Relaxed surfaces of AgSbSe2 (R-3m)

Miller indices refer to the conventional cell with roughly a = 4.1 Å, c = 19.6 Å. A slab's termination, or an adsorbate's site, needn't be the most stable one. Unless it was free, the lattice is the bulk crystal's, which may come from another functional.

A (10-14) slab (3 Ag, 3 Sb and 6 Se atoms), relaxed in RPBE:
12
Lattice="4.1633 0 0 0 8.2715 0 0 0 20.2754" pbc="T T F"
Sb 2.082 2.03 7.237
Se 0 4.313 7.231
Ag 2.082 6.136 7.263
Se 0 0.049 7.398
Se 2.082 2.095 9.887
Ag 0 0 10.138
Sb 0 4.136 10.138
Se 2.082 6.176 10.389
Se 0 8.222 12.878
Ag 2.082 2.136 13.012
Se 0 3.958 13.044
Sb 2.082 6.242 13.038

A (10-14) slab with N added as an adsorbate (6 Ag, 1 N, 6 Sb and 12 Se atoms), relaxed in RPBE with the first 16 atoms held:
25
Lattice="-8.3267 0 0 -4.1633 -8.2715 0 0 0 20.2754" pbc="T T F"
Sb -10.408 -6.242 5.987
Sb -6.245 -6.242 5.987
Se -8.327 -3.958 5.981
Se -4.163 -3.958 5.981
Ag -6.245 -2.136 6.013
Ag -2.082 -2.136 6.013
Se -8.327 -8.222 6.148
Se -4.163 -8.222 6.148
Se -10.408 -6.176 8.637
Se -6.245 -6.176 8.637
Sb -8.327 -4.136 8.888
Sb -4.163 -4.136 8.888
Ag -4.163 0 8.888
Ag 0 0 8.888
Se -6.245 -2.095 9.139
Se -2.082 -2.095 9.139
Se -4.161 -7.958 11.53
Se -8.323 -8.093 11.575
Ag -10.32 -6.188 11.84
Ag -6.332 -6.183 11.819
Se -4.161 -4.714 11.781
Se -8.332 -4.386 11.766
Sb -6.026 -1.863 11.846
Sb -2.287 -1.865 11.845
N -4.158 -2.868 12.091

A (10-14) slab with N added as an adsorbate (6 Ag, 1 N, 6 Sb and 12 Se atoms), relaxed in RPBE with the first 16 atoms held:
25
Lattice="-8.3267 0 0 -4.1633 -8.2715 0 0 0 20.2754" pbc="T T F"
Sb -10.408 -6.242 5.987
Sb -6.245 -6.242 5.987
Se -8.327 -3.958 5.981
Se -4.163 -3.958 5.981
Ag -6.245 -2.136 6.013
Ag -2.082 -2.136 6.013
Se -8.327 -8.222 6.148
Se -4.163 -8.222 6.148
Se -10.408 -6.176 8.637
Se -6.245 -6.176 8.637
Sb -8.327 -4.136 8.888
Sb -4.163 -4.136 8.888
Ag -4.163 0 8.888
Ag 0 0 8.888
Se -6.245 -2.095 9.139
Se -2.082 -2.095 9.139
Se -11.991 -8.06 11.436
Se -4.316 -0.212 11.725
Se -8.339 -4.551 11.778
Se -4.57 -4.426 11.835
Sb -6.221 -2.289 11.826
Ag -10.581 -5.834 11.892
Sb -2.178 -1.73 11.891
Ag -6.566 -6.418 11.987
N -5.33 -8.212 12.232

A (10-14) slab (6 Ag, 6 Sb and 12 Se atoms), relaxed in RPBE with the first 16 atoms held:
24
Lattice="-8.3267 0 0 -4.1633 -8.2715 0 0 0 20.2754" pbc="T T F"
Sb -10.408 -6.242 5.987
Sb -6.245 -6.242 5.987
Se -8.327 -3.958 5.981
Se -4.163 -3.958 5.981
Ag -6.245 -2.136 6.013
Ag -2.082 -2.136 6.013
Se -8.327 -8.222 6.148
Se -4.163 -8.222 6.148
Se -10.408 -6.176 8.637
Se -6.245 -6.176 8.637
Sb -8.327 -4.136 8.888
Sb -4.163 -4.136 8.888
Ag -4.163 0 8.888
Ag 0 0 8.888
Se -6.245 -2.095 9.139
Se -2.082 -2.095 9.139
Se -8.322 -0.084 11.618
Se -4.156 -0.058 11.614
Ag -10.399 -6.104 11.768
Ag -6.251 -6.109 11.767
Se -8.327 -4.324 11.791
Se -4.166 -4.348 11.785
Sb -6.234 -2.033 11.786
Sb -2.066 -2.048 11.785

A (10-14) slab with C added as an adsorbate (6 Ag, 1 C, 6 Sb and 12 Se atoms), relaxed in RPBE with the first 16 atoms held:
25
Lattice="-8.3267 0 0 -4.1633 -8.2715 0 0 0 20.2754" pbc="T T F"
Sb -10.408 -6.242 5.987
Sb -6.245 -6.242 5.987
Se -8.327 -3.958 5.981
Se -4.163 -3.958 5.981
Ag -6.245 -2.136 6.013
Ag -2.082 -2.136 6.013
Se -8.327 -8.222 6.148
Se -4.163 -8.222 6.148
Se -10.408 -6.176 8.637
Se -6.245 -6.176 8.637
Sb -8.327 -4.136 8.888
Sb -4.163 -4.136 8.888
Ag -4.163 0 8.888
Ag 0 0 8.888
Se -6.245 -2.095 9.139
Se -2.082 -2.095 9.139
Se -8.33 -7.781 11.497
Se -8.326 -0.11 11.589
Se -4.167 -4.605 11.703
Sb -6.49 -2.135 11.835
Sb -1.836 -2.133 11.836
Ag -10.4 -6.217 11.854
Ag -6.258 -6.22 11.853
C -8.326 -3.324 11.965
Se -8.329 -4.808 13.052

A (10-14) slab with C added as an adsorbate (6 Ag, 1 C, 6 Sb and 12 Se atoms, net moment 0.5 μB), relaxed in RPBE with the first 16 atoms held:
25
Lattice="-8.3267 0 0 -4.1633 -8.2715 0 0 0 20.2754" pbc="T T F"
Sb -10.408 -6.242 5.987
Sb -6.245 -6.242 5.987
Se -8.327 -3.958 5.981
Se -4.163 -3.958 5.981
Ag -6.245 -2.136 6.013
Ag -2.082 -2.136 6.013
Se -8.327 -8.222 6.148
Se -4.163 -8.222 6.148
Se -10.408 -6.176 8.637
Se -6.245 -6.176 8.637
Sb -8.327 -4.136 8.888
Sb -4.163 -4.136 8.888
Ag -4.163 0 8.888
Ag 0 0 8.888
Se -6.245 -2.095 9.139
Se -2.082 -2.095 9.139
Se -8.866 -7.95 11.496
Se -8.138 -0.154 11.65
Se -4.138 -4.406 11.811
Sb -6.347 -2.265 11.826
Ag -10.327 -5.806 11.871
Se -8.026 -4.297 11.86
Sb -1.949 -1.671 11.897
C -7.135 -8.035 12.097
Ag -5.951 -6.266 12.129

A (10-14) slab with C added as an adsorbate (6 Ag, 1 C, 6 Sb and 12 Se atoms), relaxed in RPBE with the first 16 atoms held:
25
Lattice="-8.3267 0 0 -4.1633 -8.2715 0 0 0 20.2754" pbc="T T F"
Sb -10.408 -6.242 5.987
Sb -6.245 -6.242 5.987
Se -8.327 -3.958 5.981
Se -4.163 -3.958 5.981
Ag -6.245 -2.136 6.013
Ag -2.082 -2.136 6.013
Se -8.327 -8.222 6.148
Se -4.163 -8.222 6.148
Se -10.408 -6.176 8.637
Se -6.245 -6.176 8.637
Sb -8.327 -4.136 8.888
Sb -4.163 -4.136 8.888
Ag -4.163 0 8.888
Ag 0 0 8.888
Se -6.245 -2.095 9.139
Se -2.082 -2.095 9.139
Se -4.161 -0.005 11.597
Se -8.326 -0.138 11.663
Se -4.162 -4.572 11.837
Sb -6.4 -2.042 11.819
Sb -1.927 -2.037 11.821
Se -8.326 -3.963 11.89
Ag -10.304 -5.885 12.456
Ag -6.345 -5.885 12.464
C -8.326 -6.771 12.632

A (10-14) slab (6 Ag, 6 Sb and 12 Se atoms), relaxed in RPBE with the first 16 atoms held:
24
Lattice="-8.3267 0 0 -4.1633 -8.2715 0 0 0 20.2754" pbc="T T F"
Sb -10.408 -6.242 5.987
Sb -6.245 -6.242 5.987
Se -8.327 -3.958 5.981
Se -4.163 -3.958 5.981
Ag -6.245 -2.136 6.013
Ag -2.082 -2.136 6.013
Se -8.327 -8.222 6.148
Se -4.163 -8.222 6.148
Se -10.408 -6.176 8.637
Se -6.245 -6.176 8.637
Sb -8.327 -4.136 8.888
Sb -4.163 -4.136 8.888
Ag -4.163 0 8.888
Ag 0 0 8.888
Se -6.245 -2.095 9.139
Se -2.082 -2.095 9.139
Se -8.329 -7.826 11.529
Ag -10.389 -6.205 11.74
Ag -6.263 -6.21 11.745
Se -8.325 -0.155 11.681
Se -4.165 -4.628 11.752
Sb -6.375 -2.044 11.805
Sb -1.947 -2.042 11.805
Se -8.327 -3.964 11.976

A (10-14) slab with O added as an adsorbate (6 Ag, 1 O, 6 Sb and 12 Se atoms), relaxed in RPBE with the first 16 atoms held:
25
Lattice="-8.3267 0 0 -4.1633 -8.2715 0 0 0 20.2754" pbc="T T F"
Sb -10.408 -6.242 5.987
Sb -6.245 -6.242 5.987
Se -8.327 -3.958 5.981
Se -4.163 -3.958 5.981
Ag -6.245 -2.136 6.013
Ag -2.082 -2.136 6.013
Se -8.327 -8.222 6.148
Se -4.163 -8.222 6.148
Se -10.408 -6.176 8.637
Se -6.245 -6.176 8.637
Sb -8.327 -4.136 8.888
Sb -4.163 -4.136 8.888
Ag -4.163 0 8.888
Ag 0 0 8.888
Se -6.245 -2.095 9.139
Se -2.082 -2.095 9.139
Se -4.315 -8.229 11.601
Se -8.596 -7.944 11.567
Se -4.362 -4.927 11.809
Sb -1.79 -1.993 11.819
Ag -10.294 -5.972 11.896
Se -8.308 -4.011 11.914
Sb -6.106 -1.874 11.87
Ag -6.457 -6.484 11.972
O -4.472 -3.11 12.218

A (10-14) slab with O added as an adsorbate (6 Ag, 1 O, 6 Sb and 12 Se atoms), relaxed in RPBE with the first 16 atoms held:
25
Lattice="-8.3267 0 0 -4.1633 -8.2715 0 0 0 20.2754" pbc="T T F"
Sb -10.408 -6.242 5.987
Sb -6.245 -6.242 5.987
Se -8.327 -3.958 5.981
Se -4.163 -3.958 5.981
Ag -6.245 -2.136 6.013
Ag -2.082 -2.136 6.013
Se -8.327 -8.222 6.148
Se -4.163 -8.222 6.148
Se -10.408 -6.176 8.637
Se -6.245 -6.176 8.637
Sb -8.327 -4.136 8.888
Sb -4.163 -4.136 8.888
Ag -4.163 0 8.888
Ag 0 0 8.888
Se -6.245 -2.095 9.139
Se -2.082 -2.095 9.139
Se -4.651 -8.065 11.428
Se -4.011 -0.235 11.708
Se -8.361 -4.469 11.793
Se -4.168 -4.144 11.841
Sb -2.092 -2.19 11.84
Sb -6.008 -1.999 11.842
Ag -6.233 -5.99 11.922
Ag -10.136 -6.282 12.021
O -11.358 -8.177 12.259

A (10-14) slab with O added as an adsorbate (6 Ag, 1 O, 6 Sb and 12 Se atoms), relaxed in RPBE with the first 16 atoms held:
25
Lattice="-8.3267 0 0 -4.1633 -8.2715 0 0 0 20.2754" pbc="T T F"
Sb -10.408 -6.242 5.987
Sb -6.245 -6.242 5.987
Se -8.327 -3.958 5.981
Se -4.163 -3.958 5.981
Ag -6.245 -2.136 6.013
Ag -2.082 -2.136 6.013
Se -8.327 -8.222 6.148
Se -4.163 -8.222 6.148
Se -10.408 -6.176 8.637
Se -6.245 -6.176 8.637
Sb -8.327 -4.136 8.888
Sb -4.163 -4.136 8.888
Ag -4.163 0 8.888
Ag 0 0 8.888
Se -6.245 -2.095 9.139
Se -2.082 -2.095 9.139
Se -12.275 -8.208 11.642
Se -8.546 -8.207 11.644
Sb -6.246 -1.769 11.79
Ag -10.412 -6.33 11.866
Se -8.649 -4.39 11.881
Se -3.84 -4.389 11.886
Ag -6.244 -4.878 12.481
Sb -2.073 -2.151 12.689
O -2.048 -2.242 14.524

A (10-14) slab with CO added as an adsorbate (6 Ag, 1 C, 1 O, 6 Sb and 12 Se atoms), relaxed in RPBE with the first 16 atoms held:
26
Lattice="-8.3267 0 0 -4.1633 -8.2715 0 0 0 20.2754" pbc="T T F"
Sb -10.408 -6.242 5.987
Sb -6.245 -6.242 5.987
Se -8.327 -3.958 5.981
Se -4.163 -3.958 5.981
Ag -6.245 -2.136 6.013
Ag -2.082 -2.136 6.013
Se -8.327 -8.222 6.148
Se -4.163 -8.222 6.148
Se -10.408 -6.176 8.637
Se -6.245 -6.176 8.637
Sb -8.327 -4.136 8.888
Sb -4.163 -4.136 8.888
Ag -4.163 0 8.888
Ag 0 0 8.888
Se -6.245 -2.095 9.139
Se -2.082 -2.095 9.139
Se -12.244 -8.122 11.591
Se -4.227 -0.16 11.669
Ag -10.458 -6.151 11.787
Se -8.409 -4.451 11.792
Se -4.089 -4.15 11.845
Sb -2.37 -2.127 11.821
Sb -6.346 -1.853 11.801
Ag -6.569 -5.672 12.971
C -5.541 -6.634 14.484
O -5.021 -7.083 15.398

A (10-14) slab with H added as an adsorbate (6 Ag, 1 H, 6 Sb and 12 Se atoms), relaxed in RPBE with the first 16 atoms held:
25
Lattice="-8.3267 0 0 -4.1633 -8.2715 0 0 0 20.2754" pbc="T T F"
Sb -10.408 -6.242 5.987
Sb -6.245 -6.242 5.987
Se -8.327 -3.958 5.981
Se -4.163 -3.958 5.981
Ag -6.245 -2.136 6.013
Ag -2.082 -2.136 6.013
Se -8.327 -8.222 6.148
Se -4.163 -8.222 6.148
Se -10.408 -6.176 8.637
Se -6.245 -6.176 8.637
Sb -8.327 -4.136 8.888
Sb -4.163 -4.136 8.888
Ag -4.163 0 8.888
Ag 0 0 8.888
Se -6.245 -2.095 9.139
Se -2.082 -2.095 9.139
Se -4.412 -8.163 11.613
Se -4.157 -0.091 11.63
Ag -6.236 -6.17 11.804
Ag -10.165 -5.951 11.841
Se -8.172 -4.284 11.837
Sb -2.193 -2.173 11.799
Sb -6.131 -2.038 11.793
Se -4.229 -4.172 11.904
H -11.491 -7.195 11.992

A (10-14) slab with H added as an adsorbate (6 Ag, 1 H, 6 Sb and 12 Se atoms), relaxed in RPBE with the first 16 atoms held:
25
Lattice="-8.3267 0 0 -4.1633 -8.2715 0 0 0 20.2754" pbc="T T F"
Sb -10.408 -6.242 5.987
Sb -6.245 -6.242 5.987
Se -8.327 -3.958 5.981
Se -4.163 -3.958 5.981
Ag -6.245 -2.136 6.013
Ag -2.082 -2.136 6.013
Se -8.327 -8.222 6.148
Se -4.163 -8.222 6.148
Se -10.408 -6.176 8.637
Se -6.245 -6.176 8.637
Sb -8.327 -4.136 8.888
Sb -4.163 -4.136 8.888
Ag -4.163 0 8.888
Ag 0 0 8.888
Se -6.245 -2.095 9.139
Se -2.082 -2.095 9.139
Se -8.324 -7.989 11.607
Se -8.327 -0.255 11.726
Sb -6.36 -2.088 11.805
Sb -1.968 -2.087 11.805
Se -8.326 -4.046 11.916
Ag -10.322 -6.433 12.227
Ag -6.329 -6.428 12.226
Se -4.16 -4.988 12.672
H -4.161 -4.903 14.16

A (10-14) slab with N added as an adsorbate (6 Ag, 1 N, 6 Sb and 12 Se atoms), relaxed in RPBE with the first 16 atoms held:
25
Lattice="-8.3267 0 0 -4.1633 -8.2715 0 0 0 20.2754" pbc="T T F"
Sb -10.408 -6.242 5.987
Sb -6.245 -6.242 5.987
Se -8.327 -3.958 5.981
Se -4.163 -3.958 5.981
Ag -6.245 -2.135 6.013
Ag -2.082 -2.135 6.013
Se -8.327 -8.222 6.148
Se -4.163 -8.222 6.148
Se -10.408 -6.176 8.637
Se -6.245 -6.176 8.637
Sb -8.327 -4.136 8.888
Sb -4.163 -4.136 8.888
Ag -4.163 0 8.888
Ag 0 0 8.888
Se -6.245 -2.095 9.139
Se -2.082 -2.095 9.139
Se -4.163 -7.939 11.522
Se -8.327 -8.094 11.622
Ag -10.308 -6.199 11.812
Ag -6.345 -6.199 11.812
Se -4.163 -4.731 11.765
Se -8.327 -4.376 11.786
Sb -6.024 -1.875 11.854
Sb -2.303 -1.875 11.854
N -4.164 -2.876 12.078

A (10-14) slab with N added as an adsorbate (6 Ag, 1 N, 6 Sb and 12 Se atoms), relaxed in RPBE with the first 16 atoms held:
25
Lattice="-8.3267 0 0 -4.1633 -8.2715 0 0 0 20.2754" pbc="T T F"
Sb -10.408 -6.242 5.987
Sb -6.245 -6.242 5.987
Se -8.327 -3.958 5.981
Se -4.163 -3.958 5.981
Ag -6.245 -2.135 6.013
Ag -2.082 -2.135 6.013
Se -8.327 -8.222 6.148
Se -4.163 -8.222 6.148
Se -10.408 -6.176 8.637
Se -6.245 -6.176 8.637
Sb -8.327 -4.136 8.888
Sb -4.163 -4.136 8.888
Ag -4.163 0 8.888
Ag 0 0 8.888
Se -6.245 -2.095 9.139
Se -2.082 -2.095 9.139
Se -11.997 -8.073 11.442
Se -4.369 -0.187 11.702
Se -8.349 -4.475 11.766
Se -4.437 -4.373 11.766
Sb -6.206 -2.267 11.832
Ag -6.527 -6.296 11.949
Ag -10.531 -5.893 11.879
Sb -2.195 -1.688 11.897
N -5.367 -8.155 12.173

A (10-14) slab (5 Ag, 5 Sb and 10 Se atoms), relaxed in r2SCAN+rVV10:
20
Lattice="4.0818 0 0 0 8.0238 0 0 0 25.8973" pbc="T T F"
Sb 2.041 1.815 7.156
Se 0 4.088 7.257
Ag 2.041 5.941 7.294
Se 0 7.925 7.289
Se 2.041 1.894 9.776
Sb 0 3.995 9.943
Se 2.041 5.96 10.1
Ag 0 7.949 10.069
Se 0 0.152 12.787
Ag 2.041 2.076 12.949
Sb 2.041 6.088 12.949
Se 0 4.001 13.111
Ag 0 4.227 15.828
Se 2.041 6.217 15.797
Sb 0 0.158 15.954
Se 2.041 2.259 16.121
Se 0 0.065 18.64
Se 0 4.252 18.609
Ag 2.041 6.236 18.603
Sb 2.041 2.338 18.741

A (01-12) slab (5 Ag, 5 Sb and 10 Se atoms), relaxed in r2SCAN+rVV10:
20
Lattice="4.0818 0 0 0 6.908 0 0 0 31.0459" pbc="T T F"
Se 0 6.318 7.467
Sb 2.041 0.749 8.737
Ag 0 4.301 8.984
Se 0 2.256 10.458
Se 2.041 5.748 10.617
Ag 2.041 3.11 12.089
Sb 0 6.833 12.265
Se 0 4.486 13.694
Se 2.041 1.054 14.029
Ag 0 2.084 15.523
Sb 2.041 5.538 15.523
Se 2.041 3.114 17.017
Se 0 6.59 17.352
Sb 0 4.243 18.781
Ag 2.041 1.058 18.957
Se 2.041 5.328 20.428
Se 0 1.913 20.588
Ag 0 6.776 22.062
Sb 2.041 3.42 22.309
Se 0 4.758 23.579

A (01-15) slab (12 Ag, 12 Sb and 24 Se atoms), relaxed in r2SCAN+rVV10 with the first 22 atoms held:
48
Lattice="8.1637 0 0 2.0409 8.768 0 0 0 30.108" pbc="T T F"
Se 4.082 5.283 11.812
Se 8.164 5.283 11.812
Sb 4.082 2.463 12.436
Sb 8.164 2.463 12.436
Se 2.041 8.411 13.06
Se 6.123 8.411 13.06
Ag 2.041 5.659 13.745
Ag 6.123 5.659 13.745
Se 2.041 2.908 14.43
Se 6.123 2.908 14.43
Sb 2.041 0.088 15.054
Sb 6.123 0.088 15.054
Se 4.082 6.036 15.678
Se 8.164 6.036 15.678
Ag 4.082 3.284 16.363
Ag 8.164 3.284 16.363
Se 4.082 0.532 17.048
Se 8.164 0.532 17.048
Sb 2.041 6.48 17.672
Sb 6.123 6.48 17.672
Se 2.041 3.661 18.296
Se 6.123 3.661 18.296
Sb 8.082 6.805 7.195
Se 8.11 4.263 7.805
Se 4.121 3.958 7.9
Se 2.314 7.188 8.139
Ag 4.132 1.474 8.545
Se 6.507 7.74 9.064
Ag 8.152 0.419 9.623
Sb 2.189 4.712 9.573
Sb 6.128 4.694 9.765
Se 6.208 2.051 10.433
Se 2.034 1.891 10.467
Ag 4.165 7.897 11.087
Ag 8.168 7.921 11.197
Ag 2.036 1.023 18.911
Ag 6.039 1.046 19.021
Se 8.17 7.052 19.641
Se 3.996 6.893 19.675
Sb 4.076 4.249 20.343
Sb 8.016 4.232 20.535
Ag 2.053 8.525 20.485
Se 3.698 1.204 21.044
Ag 6.073 7.47 21.563
Se 7.891 1.756 21.969
Se 6.084 4.986 22.208
Se 2.095 4.681 22.303
Sb 2.123 2.139 22.913

A (1 0 -1 10) slab (14 Ag, 14 Sb and 28 Se atoms), relaxed in r2SCAN+rVV10 with the first 20 atoms held:
56
Lattice="8.1637 0 0 0 13.454 0 0 0 26.4237" pbc="T T F"
Ag 0 0 11.506
Ag 4.082 0 11.506
Sb 2.041 6.727 11.506
Sb 6.123 6.727 11.506
Se 2.041 11.661 12.318
Se 6.123 11.661 12.318
Se 0 4.889 12.399
Se 4.082 4.889 12.399
Ag 2.041 3.096 13.212
Ag 6.123 3.096 13.212
Sb 0 9.823 13.212
Sb 4.082 9.823 13.212
Se 0 1.303 14.025
Se 4.082 1.303 14.025
Se 2.041 7.985 14.105
Se 6.123 7.985 14.105
Ag 0 6.192 14.918
Ag 4.082 6.192 14.918
Sb 2.041 12.919 14.918
Sb 6.123 12.919 14.918
Se 2.713 8.477 6.339
Se 0.254 2.511 7.206
Ag 3.672 10.311 7.643
Ag 4.326 7.334 7.879
Sb 1.839 0.719 8.106
Sb 6.125 0.497 8.175
Ag 1.312 8.53 8.397
Se 8.139 12.367 8.637
Se 2.084 5.458 8.944
Se 5.974 5.599 8.881
Se 4.48 12.115 9.127
Sb 0.121 3.662 9.674
Sb 4.127 3.933 9.763
Ag 6.199 10.265 9.811
Se 6.146 1.639 10.547
Se 8.067 8.536 10.511
Se 1.923 1.725 10.594
Se 4.086 8.523 10.731
Se 8.16 11.123 15.692
Se 2.159 4.467 15.829
Se 6.1 4.553 15.877
Se 4.178 11.11 15.912
Ag 6.046 9.381 16.613
Sb 8.119 2.258 16.661
Sb 3.961 2.53 16.749
Se 7.765 7.531 17.297
Se 6.272 0.593 17.543
Se 1.998 0.734 17.479
Se 4.106 7.279 17.787
Ag 2.769 11.116 18.027
Sb 6.121 5.695 18.249
Sb 2.243 5.473 18.318
Ag 7.919 12.312 18.544
Ag 0.41 9.335 18.781
Se 3.828 3.681 19.217
Se 1.369 11.169 20.085

A (12-35) slab (18 Ag, 18 Sb and 36 Se atoms), relaxed in r2SCAN+rVV10 with the first 26 atoms held:
72
Lattice="10.7995 0 0 -1.5428 13.7296 0 0 0 25.7746" pbc="T T F"
Ag 0.771 1.3 10.992
Ag 0 8.165 10.992
Se 6.943 3.081 11.322
Se 6.171 9.946 11.322
Sb 2.314 4.949 11.623
Sb 1.543 11.814 11.623
Se 8.485 6.817 11.924
Se 7.714 13.682 11.924
Ag 4.628 1.734 12.255
Ag 3.857 8.598 12.255
Se 0 3.515 12.586
Se -0.771 10.379 12.586
Sb 6.171 5.383 12.887
Sb 5.4 12.248 12.887
Se 2.314 0.386 13.188
Se 1.543 7.251 13.188
Ag 8.485 2.167 13.519
Ag 7.714 9.032 13.519
Se 3.857 3.948 13.85
Se 3.086 10.813 13.85
Sb 10.028 5.816 14.151
Sb 9.257 12.681 14.151
Se 6.171 0.819 14.452
Se 5.4 7.684 14.452
Ag 1.543 2.6 14.783
Ag 0.771 9.465 14.783
Se 6.222 1.802 7.534
Se 5.205 8.594 7.553
Sb 1.603 3.686 8.003
Sb 0.756 10.357 8.003
Se 7.107 11.94 7.98
Se 7.741 5.403 8.183
Se 10.068 2.617 8.301
Ag 4.167 0.566 8.499
Ag 3.222 7.261 8.546
Ag 10.395 0.13 8.68
Se 9.433 9.068 8.841
Sb 5.732 3.88 8.927
Sb 4.827 10.69 8.911
Se 0.465 12.792 8.933
Se 1.014 5.962 9.143
Ag 7.56 0.298 9.272
Ag 6.802 7.513 9.481
Se 2.87 2.565 10.016
Se 2.25 9.529 10.018
Sb 8.411 11.17 10.246
Sb 9.156 4.517 10.273
Se 3.831 13.328 10.843
Se 4.585 6.484 10.856
Se 7.757 4.282 14.918
Se 6.969 11.167 14.931
Sb 3.187 6.248 15.501
Sb 2.388 13.325 15.528
Se 10.092 1.237 15.757
Se 9.472 8.2 15.759
Ag 5.541 3.253 16.294
Ag 4.782 10.467 16.502
Se 0.528 4.803 16.632
Sb 6.61 6.885 16.847
Se -0.465 11.703 16.842
Sb 7.515 0.076 16.863
Se 2.909 1.698 16.934
Ag 1.947 10.636 17.095
Ag 9.121 3.505 17.229
Ag 8.176 10.2 17.276
Se 2.274 8.148 17.474
Se 4.601 5.363 17.592
Sb 0.787 0.408 17.771
Sb -0.061 7.079 17.772
Se 3.693 12.555 17.795
Se 7.137 2.171 18.222
Se 6.12 8.963 18.24

A (12-38) slab (9 Ag, 9 Sb and 18 Se atoms), relaxed in r2SCAN+rVV10 with the first 12 atoms held:
36
Lattice="8.0238 0 0 3.8709 9.9691 0 0 0 23.8151" pbc="T T F"
Se 9.71 4.881 10.714
Ag 5.665 9.881 10.736
Sb 9.677 9.881 10.736
Se 5.773 4.912 10.758
Sb 3.73 3.225 11.908
Ag 7.742 3.225 11.908
Se 3.697 8.225 11.93
Se 7.634 8.194 11.885
Se 1.687 1.538 13.057
Se 5.773 1.569 13.101
Ag 5.665 6.538 13.079
Sb 9.677 6.538 13.079
Sb 7.544 0.093 7.258
Se 3.514 4.76 7.342
Se 5.134 8.174 7.274
Se 7.516 5.387 7.43
Se 9.655 8.289 8.164
Ag 9.309 3.574 8.267
Sb 5.785 3.717 8.304
Ag 7.102 9.234 8.419
Sb 3.636 6.57 9.224
Se 8.05 1.424 9.447
Se 3.849 1.515 9.629
Ag 7.713 6.719 9.698
Ag 11.641 9.7 14.117
Se 3.611 4.935 14.187
Se 7.434 5.026 14.368
Sb 7.694 9.85 14.591
Ag 4.228 7.185 15.396
Sb 1.674 2.734 15.512
Ag 6.175 2.876 15.549
Se 9.699 8.13 15.651
Se 7.967 1.063 16.385
Se 3.945 1.69 16.473
Se 6.197 8.246 16.541
Sb 7.939 6.358 16.557

A (11-23) slab (14 Ag, 14 Sb and 28 Se atoms), relaxed in r2SCAN+rVV10 with the first 22 atoms held:
56
Lattice="7.0699 0 0 -2.3566 13.6135 0 0 0 28.0291" pbc="T T F"
Se 3.535 6.526 11.567
Se 2.357 13.333 11.567
Sb 1.178 4.933 12.068
Sb 0 11.74 12.068
Se 5.892 3.341 12.568
Se 4.713 10.147 12.568
Ag 3.535 1.836 13.041
Ag 2.357 8.643 13.041
Se 1.178 0.331 13.514
Se 0 7.138 13.514
Sb 4.713 5.545 14.015
Sb 3.535 12.352 14.015
Se 2.357 3.953 14.515
Se 1.178 10.759 14.515
Ag 0 2.448 14.988
Ag -1.178 9.255 14.988
Se 4.713 0.943 15.461
Se 3.535 7.75 15.461
Sb 1.178 6.157 15.962
Sb 0 12.964 15.962
Se 5.892 4.564 16.462
Se 4.713 11.371 16.462
Se 2.655 11.682 7.471
Se 3.302 5.361 7.805
Se 5.363 2.404 7.974
Sb 0.256 10.587 8.092
Sb 1.311 3.722 8.285
Ag 6.428 0.147 8.514
Se 5.004 8.867 8.822
Ag 3.665 0.787 9.094
Ag 2.571 7.447 9.128
Se -0.724 12.724 9.322
Se -0.061 5.694 9.403
Sb 4.748 4.227 9.84
Sb 3.672 10.879 9.824
Se 1.311 9.47 10.297
Se 2.081 2.625 10.582
Ag -0.17 1.215 11.088
Ag -1.16 7.968 11.137
Ag 3.517 3.123 16.892
Ag 2.527 9.875 16.941
Se 0.276 8.465 17.447
Se 1.045 1.621 17.733
Sb 5.755 0.211 18.205
Sb 4.678 6.863 18.189
Se 2.418 5.397 18.626
Se 0.724 11.98 18.707
Ag -0.215 3.644 18.901
Ag -1.309 10.303 18.935
Se 4.423 2.223 19.207
Ag 2.999 10.944 19.515
Sb 1.046 7.368 19.744
Sb 2.101 0.504 19.937
Se 4.064 8.686 20.055
Se -0.946 5.729 20.224
Se 4.415 13.022 20.558

A (12-35) slab (9 Ag, 9 Sb and 18 Se atoms), relaxed in r2SCAN+rVV10 with the first 14 atoms held:
36
Lattice="6.908 0 0 1.2059 10.732 0 0 0 25.4437" pbc="T T F"
Ag 5.702 4.793 10.661
Se 3.415 0.392 10.992
Sb 2.248 6.734 11.293
Se 6.783 2.343 11.594
Ag 5.702 8.674 11.924
Se 3.415 4.274 12.255
Sb 2.248 10.615 12.556
Se 6.783 6.224 12.857
Ag 4.496 1.824 13.188
Se 3.415 8.155 13.519
Sb 1.042 3.764 13.82
Se 6.783 10.105 14.121
Ag 4.496 5.705 14.452
Se 2.209 1.304 14.783
Se 5.942 10.088 7.28
Se 1.429 1.494 7.735
Sb 3.541 5.766 7.779
Ag 6.948 7.905 8.242
Se 4.617 3.493 8.515
Sb 3.748 9.973 8.551
Se 1.145 5.567 8.807
Ag 6.124 0.82 9.066
Se 4.63 7.133 9.761
Sb 2.362 2.759 9.886
Se 7.922 9.207 10.542
Sb 0.968 7.759 15.125
Se 5.527 3.44 15.436
Ag 4.185 9.71 16.067
Sb 6.482 0.57 16.524
Se 2.173 4.681 16.531
Ag 3.47 6.936 16.756
Ag 3.389 2.402 17.024
Se 5.975 6.988 17.174
Se 1.939 9.048 17.384
Sb 6.666 4.535 17.537
Se 4.41 0.238 17.961
